Relaxed structures from a DFT study of SiMe3(NHSiMe3) adsorbed on Ir(111), with a quarter layer of O in fcc hollows (2×2)

They can include metastable forms and reference structures, such as a clean host or a free molecule. Learned potentials proposed many of the starting structures, and made any amorphous part.

A slab (C6H19Ir64NO4Si2), relaxed in r2SCAN+rVV10 with the first 32 atoms held:
96
Lattice="10.8437 0 0 -5.4218 9.3909 0 0 0 32" pbc="T T F"
Ir 0 1.565 5
Ir 2.711 1.565 5
Ir 5.422 1.565 5
Ir 8.133 1.565 5
Ir -1.355 3.913 5
Ir 1.355 3.913 5
Ir 4.066 3.913 5
Ir 6.777 3.913 5
Ir -2.711 6.261 5
Ir 0 6.261 5
Ir 2.711 6.261 5
Ir 5.422 6.261 5
Ir -4.066 8.608 5
Ir -1.355 8.608 5
Ir 1.355 8.608 5
Ir 4.066 8.608 5
Ir 1.355 0.783 7.213
Ir 4.066 0.783 7.213
Ir 6.777 0.783 7.213
Ir 9.488 0.783 7.213
Ir 0 3.13 7.213
Ir 2.711 3.13 7.213
Ir 5.422 3.13 7.213
Ir 8.133 3.13 7.213
Ir -1.355 5.478 7.213
Ir 1.355 5.478 7.213
Ir 4.066 5.478 7.213
Ir 6.777 5.478 7.213
Ir -2.711 7.826 7.213
Ir 0 7.826 7.213
Ir 2.711 7.826 7.213
Ir 5.422 7.826 7.213
Ir 1.357 2.348 9.395
Ir 4.071 2.348 9.382
Ir 6.783 2.346 9.398
Ir -1.352 2.353 9.397
Ir -2.7 4.689 9.392
Ir -0.002 4.692 9.393
Ir 2.719 4.69 9.38
Ir 5.422 4.69 9.385
Ir -4.061 7.045 9.38
Ir -1.352 7.039 9.398
Ir 1.36 7.046 9.378
Ir 4.072 7.04 9.399
Ir -5.413 9.386 9.377
Ir -2.711 9.386 9.38
Ir 0.008 9.386 9.379
Ir 2.711 9.386 9.38
Ir 0.062 1.585 11.618
Ir 2.656 1.591 11.624
Ir 5.478 1.591 11.63
Ir 8.069 1.589 11.625
Ir 1.366 3.84 11.618
Ir 6.767 3.841 11.626
Ir -1.355 3.908 11.619
Ir 4.066 3.91 11.571
Ir -2.657 6.306 11.63
Ir -0.058 6.312 11.619
Ir 2.775 6.298 11.627
Ir 5.366 6.295 11.635
Ir 4.07 8.543 11.633
Ir -4.064 8.607 11.559
Ir -1.357 8.552 11.633
Ir 1.358 8.605 11.559
O 4.066 0.786 12.846
O 9.489 0.782 12.838
O 1.358 5.486 12.828
O 6.78 5.474 12.838
H -0.952 4.377 13.475
H 3.662 3.594 13.869
H -1.214 2.708 14.23
H 1.398 1.376 14.313
C -1.42 3.774 14.311
H 8.354 3.969 14.375
H 1.619 4.966 14.835
H -0.424 6.839 14.805
C 3.925 3.461 14.937
H 4.674 2.667 14.983
H 4.379 4.394 15.279
C 1.686 1.38 15.37
H 2.43 0.589 15.508
N 1.25 4.331 15.537
Si -0.438 4.562 15.748
C -0.833 6.381 15.711
H -1.912 6.56 15.704
Si 2.363 3.044 15.888
H 0.801 1.105 15.952
H -0.404 6.904 16.569
H -0.792 2.651 17.295
C -1.017 3.72 17.308
H -2.097 3.829 17.429
C 2.737 2.974 17.719
H 3.448 2.175 17.944
H 3.158 3.916 18.076
H -0.531 4.158 18.183
H 1.828 2.775 18.293

A slab (C6H19Ir64NO4Si2), relaxed in r2SCAN+rVV10 with the first 32 atoms held:
96
Lattice="10.8437 0 0 -5.4218 9.3909 0 0 0 32" pbc="T T F"
Ir 0 1.565 5
Ir 2.711 1.565 5
Ir 5.422 1.565 5
Ir 8.133 1.565 5
Ir -1.355 3.913 5
Ir 1.355 3.913 5
Ir 4.066 3.913 5
Ir 6.777 3.913 5
Ir -2.711 6.261 5
Ir 0 6.261 5
Ir 2.711 6.261 5
Ir 5.422 6.261 5
Ir -4.066 8.608 5
Ir -1.355 8.608 5
Ir 1.355 8.608 5
Ir 4.066 8.608 5
Ir 1.355 0.783 7.213
Ir 4.066 0.783 7.213
Ir 6.777 0.783 7.213
Ir 9.488 0.783 7.213
Ir 0 3.13 7.213
Ir 2.711 3.13 7.213
Ir 5.422 3.13 7.213
Ir 8.133 3.13 7.213
Ir -1.355 5.478 7.213
Ir 1.355 5.478 7.213
Ir 4.066 5.478 7.213
Ir 6.777 5.478 7.213
Ir -2.711 7.826 7.213
Ir 0 7.826 7.213
Ir 2.711 7.826 7.213
Ir 5.422 7.826 7.213
Ir 1.359 2.345 9.399
Ir 4.071 2.349 9.38
Ir 6.783 2.345 9.397
Ir -1.352 2.355 9.393
Ir -2.702 4.691 9.387
Ir -0.002 4.691 9.389
Ir 2.721 4.69 9.374
Ir 5.423 4.691 9.38
Ir -4.063 7.045 9.379
Ir -1.351 7.041 9.396
Ir 1.359 7.046 9.389
Ir 4.07 7.042 9.398
Ir -5.413 9.386 9.375
Ir -2.711 9.388 9.379
Ir 0.01 9.385 9.389
Ir 2.708 9.385 9.392
Ir 0.061 1.589 11.628
Ir 2.659 1.594 11.634
Ir 5.473 1.604 11.623
Ir 8.074 1.6 11.622
Ir 1.37 3.841 11.619
Ir 6.768 3.845 11.625
Ir -1.351 3.912 11.604
Ir 4.069 3.912 11.557
Ir -2.661 6.306 11.623
Ir -0.065 6.297 11.618
Ir 2.782 6.281 11.622
Ir 5.371 6.292 11.633
Ir -1.364 8.546 11.626
Ir 4.08 8.542 11.628
Ir -4.064 8.607 11.557
Ir 1.359 8.609 11.604
O 4.071 0.78 12.849
O 9.484 0.784 12.841
O 1.353 5.477 12.825
O 6.782 5.472 12.84
H -1.685 4.425 13.548
H 1.433 8.01 13.511
H -0.152 3.71 14.236
H 5.915 0.009 14.254
C -1.204 3.919 14.429
C 1.311 8.694 14.398
H 9.105 2.99 14.63
H -1.111 7.238 14.618
H 2.247 9.231 14.554
H 2.318 5.527 15.099
H 7.209 6.045 15.176
N -0.584 6.7 15.3
Si -1.376 5.241 15.777
Si 0.905 7.453 15.762
C 2.302 6.231 15.933
H 3.257 6.763 15.939
C -3.187 5.572 16.053
H 7.104 4.648 16.238
H 2.242 5.666 16.866
H -3.333 6.235 16.91
H 0.449 4.198 17.114
C -0.565 4.549 17.311
C 0.735 8.43 17.349
H -0.042 9.193 17.26
H 1.672 8.926 17.612
H -1.143 3.697 17.677
H -0.523 5.289 18.113
H 0.462 7.773 18.179

A slab (C6H19Ir64NO4Si2), relaxed in r2SCAN+rVV10 with the first 32 atoms held:
96
Lattice="10.8437 0 0 -5.4218 9.3909 0 0 0 32" pbc="T T F"
Ir 0 1.565 5
Ir 2.711 1.565 5
Ir 5.422 1.565 5
Ir 8.133 1.565 5
Ir -1.355 3.913 5
Ir 1.355 3.913 5
Ir 4.066 3.913 5
Ir 6.777 3.913 5
Ir -2.711 6.261 5
Ir 0 6.261 5
Ir 2.711 6.261 5
Ir 5.422 6.261 5
Ir -4.066 8.608 5
Ir -1.355 8.608 5
Ir 1.355 8.608 5
Ir 4.066 8.608 5
Ir 1.355 0.783 7.213
Ir 4.066 0.783 7.213
Ir 6.777 0.783 7.213
Ir 9.488 0.783 7.213
Ir 0 3.13 7.213
Ir 2.711 3.13 7.213
Ir 5.422 3.13 7.213
Ir 8.133 3.13 7.213
Ir -1.355 5.478 7.213
Ir 1.355 5.478 7.213
Ir 4.066 5.478 7.213
Ir 6.777 5.478 7.213
Ir -2.711 7.826 7.213
Ir 0 7.826 7.213
Ir 2.711 7.826 7.213
Ir 5.422 7.826 7.213
Ir 1.356 2.346 9.395
Ir 4.071 2.35 9.38
Ir 6.783 2.347 9.398
Ir -1.353 2.351 9.393
Ir -2.7 4.689 9.392
Ir -0.002 4.691 9.396
Ir 2.719 4.69 9.376
Ir 5.423 4.69 9.38
Ir -4.061 7.046 9.386
Ir -1.352 7.039 9.397
Ir 1.36 7.046 9.379
Ir 4.072 7.04 9.398
Ir -5.413 9.386 9.38
Ir -2.709 9.387 9.383
Ir 0.008 9.386 9.379
Ir 2.71 9.385 9.378
Ir 0.068 1.593 11.617
Ir 2.662 1.6 11.624
Ir 5.47 1.594 11.633
Ir 8.059 1.59 11.618
Ir 1.37 3.849 11.617
Ir 6.765 3.844 11.63
Ir -1.351 3.915 11.619
Ir 4.069 3.912 11.559
Ir -2.653 6.305 11.627
Ir -0.053 6.304 11.625
Ir 2.769 6.29 11.632
Ir 5.365 6.291 11.635
Ir -1.349 8.546 11.629
Ir 4.065 8.532 11.625
Ir -4.064 8.61 11.575
Ir 1.36 8.608 11.559
O 4.062 0.78 12.846
O 9.481 0.774 12.825
O 1.357 5.477 12.838
O 6.783 5.478 12.839
H -1.558 3.34 13.485
H -4.041 9.109 13.813
H -0.216 4.359 14.239
H 2.205 2.728 14.338
C -1.248 4.025 14.331
H -1.933 4.869 14.405
H 10.016 0.78 14.836
H 7.389 1.688 14.812
H -2.747 8.623 14.919
C -3.803 8.895 14.877
H -4.403 8.032 15.177
C 2.35 2.453 15.387
N -0.441 1.407 15.535
H 3.402 2.18 15.512
C 7.604 2.248 15.729
H 6.931 3.11 15.746
Si -1.453 2.775 15.759
Si 1.222 1.044 15.876
H 2.165 3.347 15.99
H 7.36 1.604 16.576
C -0.984 3.673 17.326
H 0.065 3.977 17.317
H -1.588 4.574 17.454
C 1.467 0.692 17.695
H 2.507 0.437 17.91
H -4.584 9.253 18.025
H -1.143 3.033 18.197
H 1.211 1.566 18.3

A slab (C6H19Ir64NO4Si2), relaxed in r2SCAN+rVV10 with the first 32 atoms held:
96
Lattice="10.8437 0 0 -5.4218 9.3909 0 0 0 32" pbc="T T F"
Ir 0 1.565 5
Ir 2.711 1.565 5
Ir 5.422 1.565 5
Ir 8.133 1.565 5
Ir -1.355 3.913 5
Ir 1.355 3.913 5
Ir 4.066 3.913 5
Ir 6.777 3.913 5
Ir -2.711 6.261 5
Ir 0 6.261 5
Ir 2.711 6.261 5
Ir 5.422 6.261 5
Ir -4.066 8.608 5
Ir -1.355 8.608 5
Ir 1.355 8.608 5
Ir 4.066 8.608 5
Ir 1.355 0.783 7.213
Ir 4.066 0.783 7.213
Ir 6.777 0.783 7.213
Ir 9.488 0.783 7.213
Ir 0 3.13 7.213
Ir 2.711 3.13 7.213
Ir 5.422 3.13 7.213
Ir 8.133 3.13 7.213
Ir -1.355 5.478 7.213
Ir 1.355 5.478 7.213
Ir 4.066 5.478 7.213
Ir 6.777 5.478 7.213
Ir -2.711 7.826 7.213
Ir 0 7.826 7.213
Ir 2.711 7.826 7.213
Ir 5.422 7.826 7.213
Ir 1.358 2.345 9.399
Ir 4.071 2.348 9.381
Ir 6.783 2.345 9.399
Ir -1.352 2.354 9.393
Ir -2.701 4.69 9.389
Ir 0 4.691 9.387
Ir 2.721 4.689 9.373
Ir 5.424 4.691 9.381
Ir -4.063 7.045 9.379
Ir -1.351 7.04 9.394
Ir 1.359 7.046 9.386
Ir 4.07 7.042 9.399
Ir -5.413 9.386 9.375
Ir -2.711 9.387 9.379
Ir 0.01 9.385 9.389
Ir 2.707 9.384 9.393
Ir 0.062 1.587 11.629
Ir 2.659 1.593 11.635
Ir 5.475 1.604 11.627
Ir 8.075 1.599 11.622
Ir 1.374 3.84 11.617
Ir 6.77 3.848 11.627
Ir -1.353 3.913 11.603
Ir 4.069 3.912 11.558
Ir -2.661 6.302 11.625
Ir -0.068 6.3 11.612
Ir 2.784 6.282 11.617
Ir 5.372 6.291 11.634
Ir -1.367 8.545 11.625
Ir 4.079 8.544 11.629
Ir -4.065 8.608 11.557
Ir 1.357 8.607 11.603
O 4.071 0.778 12.847
O 9.485 0.784 12.847
O 1.352 5.48 12.82
O 6.784 5.476 12.847
H -0.777 4.178 13.502
H 1.415 7.975 13.501
C -1.399 3.971 14.416
H -2.324 4.546 14.385
C 1.284 8.619 14.415
H 0.323 9.133 14.384
H -1.621 2.904 14.477
H 2.097 9.344 14.474
H 1.901 3.77 14.725
H 3.108 5.862 14.727
H -0.83 6.741 15.549
H 1.096 2.482 15.619
C 1.354 3.546 15.643
N 0.047 6.235 15.636
C 3.029 6.449 15.643
H 3.821 7.204 15.618
Si -0.218 4.531 15.784
Si 1.39 7.318 15.784
H 2.025 3.701 16.49
H 3.23 5.791 16.491
C -1.078 4.13 17.398
C 1.306 8.264 17.397
H -1.294 3.062 17.481
H -2.024 4.67 17.488
H 0.365 8.811 17.487
H 2.121 8.987 17.479
H -0.452 4.415 18.247
H 1.375 7.58 18.247

A slab (C6H19Ir64NO4Si2), relaxed in rev-vdW-DF2 with the first 32 atoms held:
96
Lattice="10.9141 0 0 -5.4571 9.4519 0 0 0 32.208" pbc="T T F"
Ir 0 1.575 5.032
Ir 2.729 1.575 5.032
Ir 5.457 1.575 5.032
Ir 8.186 1.575 5.032
Ir -1.364 3.938 5.032
Ir 1.364 3.938 5.032
Ir 4.092 3.938 5.032
Ir 6.821 3.938 5.032
Ir -2.729 6.302 5.032
Ir 0 6.302 5.032
Ir 2.729 6.302 5.032
Ir 5.457 6.302 5.032
Ir -4.092 8.664 5.032
Ir -1.364 8.664 5.032
Ir 1.364 8.664 5.032
Ir 4.092 8.664 5.032
Ir 1.364 0.788 7.26
Ir 4.092 0.788 7.26
Ir 6.821 0.788 7.26
Ir 9.55 0.788 7.26
Ir 0 3.15 7.26
Ir 2.729 3.15 7.26
Ir 5.457 3.15 7.26
Ir 8.186 3.15 7.26
Ir -1.364 5.514 7.26
Ir 1.364 5.514 7.26
Ir 4.092 5.514 7.26
Ir 6.821 5.514 7.26
Ir -2.729 7.877 7.26
Ir 0 7.877 7.26
Ir 2.729 7.877 7.26
Ir 5.457 7.877 7.26
Ir 4.096 2.364 9.442
Ir 2.735 4.722 9.439
Ir 5.458 4.722 9.443
Ir -4.089 7.091 9.446
Ir 1.368 7.091 9.442
Ir -5.45 9.448 9.441
Ir -2.727 9.449 9.444
Ir 0.006 9.448 9.441
Ir 2.728 9.447 9.44
Ir -1.363 2.367 9.454
Ir 1.365 2.361 9.463
Ir 6.826 2.362 9.465
Ir -2.72 4.721 9.45
Ir -0.002 4.722 9.454
Ir -1.361 7.086 9.464
Ir 4.098 7.086 9.466
Ir 4.095 3.938 11.634
Ir -4.092 8.666 11.646
Ir 1.368 8.664 11.634
Ir 0.061 1.602 11.691
Ir 2.681 1.608 11.699
Ir 5.502 1.603 11.707
Ir 8.119 1.599 11.694
Ir -1.361 3.941 11.681
Ir 1.376 3.879 11.693
Ir 6.81 3.875 11.702
Ir -2.677 6.342 11.699
Ir -0.049 6.341 11.7
Ir 2.781 6.329 11.706
Ir 5.404 6.33 11.709
Ir -1.36 8.607 11.703
Ir 4.091 8.595 11.699
O 4.09 0.785 12.937
O 9.545 0.779 12.923
O 1.364 5.512 12.932
O 6.827 5.512 12.933
H -1.547 3.44 13.63
H -4.062 9.141 13.98
H -0.225 4.424 14.449
H 2.199 2.717 14.504
C -1.264 4.08 14.525
H -1.952 4.934 14.596
H 7.388 1.755 14.944
H 10.041 0.808 14.954
C -3.87 8.945 15.062
H -2.809 8.664 15.152
H -4.489 8.083 15.356
C 2.321 2.455 15.568
N -0.493 1.419 15.683
H 3.377 2.18 15.723
C 7.613 2.288 15.883
Si -1.501 2.803 15.93
H 6.943 3.161 15.932
Si 1.174 1.045 16.049
H 2.121 3.363 16.16
H 7.366 1.615 16.718
C -1.035 3.667 17.529
H 0.019 3.983 17.528
H -1.652 4.566 17.675
C 1.39 0.693 17.883
H 2.432 0.424 18.112
H -4.714 9.314 18.203
H -1.193 3 18.39
H 1.132 1.574 18.49

A slab (C6H19Ir64NO4Si2), relaxed in vdW-DF2 with the first 32 atoms held:
96
Lattice="11.2731 0 0 -5.6365 9.7628 0 0 0 33.2672" pbc="T T F"
Ir 0 1.627 5.198
Ir 2.818 1.627 5.198
Ir 5.637 1.627 5.198
Ir 8.455 1.627 5.198
Ir -1.409 4.068 5.198
Ir 1.409 4.068 5.198
Ir 4.227 4.068 5.198
Ir 7.045 4.068 5.198
Ir -2.818 6.509 5.198
Ir 0 6.509 5.198
Ir 2.818 6.509 5.198
Ir 5.637 6.509 5.198
Ir -4.227 8.949 5.198
Ir -1.409 8.949 5.198
Ir 1.409 8.949 5.198
Ir 4.227 8.949 5.198
Ir 1.409 0.814 7.499
Ir 4.227 0.814 7.499
Ir 7.045 0.814 7.499
Ir 9.864 0.814 7.499
Ir 0 3.254 7.499
Ir 2.818 3.254 7.499
Ir 5.637 3.254 7.499
Ir 8.455 3.254 7.499
Ir -1.409 5.695 7.499
Ir 1.409 5.695 7.499
Ir 4.227 5.695 7.499
Ir 7.045 5.695 7.499
Ir -2.818 8.136 7.499
Ir 0 8.136 7.499
Ir 2.818 8.136 7.499
Ir 5.637 8.136 7.499
Ir -1.408 2.443 9.749
Ir 4.23 2.442 9.744
Ir -2.811 4.877 9.743
Ir 0 4.88 9.747
Ir 2.826 4.877 9.74
Ir 5.637 4.879 9.745
Ir -4.225 7.323 9.747
Ir 1.411 7.323 9.745
Ir -5.629 9.758 9.742
Ir -2.818 9.761 9.745
Ir 0.007 9.758 9.741
Ir 2.818 9.76 9.744
Ir 1.409 2.441 9.765
Ir 7.045 2.441 9.769
Ir -1.409 7.322 9.769
Ir 4.228 7.321 9.77
Ir -1.407 4.067 12.015
Ir 4.23 4.067 12.006
Ir -4.226 8.95 12.01
Ir 1.412 8.948 12.006
Ir 0.098 1.683 12.101
Ir 2.723 1.687 12.106
Ir 5.722 1.679 12.115
Ir 8.345 1.683 12.105
Ir 1.414 3.962 12.105
Ir 7.04 3.958 12.111
Ir -2.723 6.569 12.109
Ir -0.1 6.572 12.111
Ir 2.909 6.559 12.115
Ir 5.534 6.564 12.116
Ir -1.407 8.847 12.111
Ir 4.224 8.835 12.108
O 9.86 0.811 13.24
O 1.402 5.692 13.248
O 7.049 5.696 13.244
O 4.22 0.815 13.257
H -1.469 3.926 14.401
H -4.176 9.361 14.594
H 2.302 2.668 15.107
H 7.768 1.761 15.31
H 10.444 0.896 15.376
C -1.3 4.251 15.446
H -0.279 4.639 15.504
H -1.999 5.071 15.645
C -4.018 9.219 15.674
H -2.963 8.96 15.813
H -4.624 8.363 15.986
N -0.497 1.431 16.176
C 2.346 2.44 16.177
C 7.91 2.151 16.324
H 3.382 2.183 16.42
H 7.193 2.966 16.463
Si 1.156 1.032 16.623
Si -1.585 2.744 16.577
H 2.095 3.359 16.718
H 7.654 1.35 17.024
C -1.296 3.301 18.362
C 1.297 0.698 18.481
H -0.282 3.682 18.512
H -1.989 4.109 18.619
H 2.312 0.378 18.735
H -5.03 9.673 18.793
H 1.077 1.59 19.074
H 9.816 2.482 19.068
